Relaxed crystal structures

KZn2(HPO4)(PO4) (P-1), relaxed in r2SCAN:
{"group": "P-1", "cell": {"a": 5.2, "b": 8.848, "c": 9.453, "alpha": 97.1, "beta": 101.8, "gamma": 107.02}, "sites": [["K", "2i", 0.0939, 0.3026, 0.3201], ["Zn", "2i", 0.1858, 0.8868, 0.109], ["Zn", "2i", 0.2752, 0.3843, 0.7643], ["H", "2i", 0.4645, 0.9237, 0.606], ["P", "2i", 0.3514, 0.7503, 0.3961], ["P", "2i", 0.4126, 0.2452, 0.0532], ["O", "2i", 0.0871, 0.6073, 0.3299], ["O", "2i", 0.2134, 0.2332, 0.8991], ["O", "2i", 0.2451, 0.1129, 0.1211], ["O", "2i", 0.3142, 0.7758, 0.9657], ["O", "2i", 0.3471, 0.8095, 0.5606], ["O", "2i", 0.3599, 0.8921, 0.3161], ["O", "2i", 0.3913, 0.3006, 0.5967], ["O", "2i", 0.464, 0.4067, 0.1514]]}

Rb2KAlO3 (Cmme), relaxed in r2SCAN:
{"group": "Cmme", "cell": {"a": 6.114, "b": 11.869, "c": 6.969}, "sites": [["Rb", "4a", 0.25, 0, 0], ["Rb", "4g", 0, 0.25, 0.3528], ["K", "4b", 0.25, 0, 0.5], ["Al", "4g", 0, 0.25, 0.8553], ["O", "4e", 0.25, 0.25, 0], ["O", "8m", 0, 0.1256, 0.7159]]}

Rb2KAlO3 (C2/m), relaxed in r2SCAN:
{"group": "C2/m", "cell": {"a": 7.332, "b": 11.262, "c": 6.528, "beta": 103.65}, "sites": [["K", "4g", 0, 0.258, 0], ["Rb", "4h", 0, 0.1928, 0.5], ["Rb", "4i", 0.6281, 0, 0.3394], ["Al", "4i", 0.1635, 0, 0.1349], ["O", "4i", 0.0813, 0, 0.8471], ["O", "8j", 0.2836, 0.129, 0.2426]]}

K2Al2As2O7 (P-3m1), relaxed in r2SCAN:
{"group": "P-3m1", "cell": {"a": 5.469, "c": 8.164}, "sites": [["K", "2d", "1/3", "2/3", 0.4058], ["Al", "2c", 0, 0, 0.2073], ["As", "2d", "1/3", "2/3", 0.8231], ["O", "1a", 0, 0, 0], ["O", "6i", 0.1732, 0.8268, 0.7092]]}

K2NaAlO3 (C2/m), relaxed in r2SCAN:
{"group": "C2/m", "cell": {"a": 6.919, "b": 10.609, "c": 6.129, "beta": 101.6}, "sites": [["Na", "4g", 0, 0.2518, 0], ["K", "4h", 0, 0.1907, 0.5], ["K", "4i", 0.6288, 0, 0.3435], ["Al", "4i", 0.1753, 0, 0.1229], ["O", "4i", 0.0731, 0, 0.825], ["O", "8j", 0.3009, 0.1378, 0.2235]]}

K2NaAlO3 (C2/m), relaxed in r2SCAN:
{"group": "C2/m", "cell": {"a": 6.427, "b": 11.206, "c": 6.228, "beta": 100.8}, "sites": [["K", "4g", 0, 0.2691, 0], ["K", "4h", 0, 0.1959, 0.5], ["Na", "4i", 0.6219, 0, 0.3632], ["Al", "4i", 0.1684, 0, 0.1513], ["O", "4i", 0.1182, 0, 0.8524], ["O", "8j", 0.2978, 0.1256, 0.2753]]}

CsK2AlO3 (C2/m), relaxed in r2SCAN:
{"group": "C2/m", "cell": {"a": 6.838, "b": 11.49, "c": 6.929, "beta": 104.22}, "sites": [["Cs", "4g", 0, 0.2103, 0], ["K", "4h", 0, 0.2859, 0.5], ["K", "4i", 0.1371, 0, 0.3641], ["Al", "4i", 0.3584, 0, 0.8353], ["O", "4i", 0.3653, 0, 0.1021], ["O", "8j", 0.2446, 0.1242, 0.7066]]}

K2NaAlO3 (P-1), relaxed in r2SCAN:
{"group": "P-1", "cell": {"a": 6.09, "b": 5.865, "c": 7.115, "alpha": 96.14, "beta": 105.77, "gamma": 61.09}, "sites": [["K", "2i", 0.7211, 0.5771, 0.0573], ["Na", "2i", 0.7821, 0.4744, 0.5148], ["K", "2i", 0.613, 0.0904, 0.3442], ["Al", "2i", 0.1307, -0.0307, 0.1809], ["O", "2i", 0.1702, 0.034, 0.9507], ["O", "2i", 0.0861, 0.2247, 0.3441], ["O", "2i", 0.3808, 0.6694, 0.2884]]}

Rb2KAlO3 (C2/m), relaxed in r2SCAN:
{"group": "C2/m", "cell": {"a": 6.836, "b": 11.085, "c": 7.137, "beta": 104.34}, "sites": [["Rb", "4g", 0, 0.2814, 0], ["K", "4h", 0, 0.2143, 0.5], ["Rb", "4i", 0.6388, 0, 0.3546], ["Al", "4i", 0.1408, 0, 0.1605], ["O", "4i", 0.1354, 0, 0.9034], ["O", "8j", 0.2515, 0.1303, 0.2831]]}
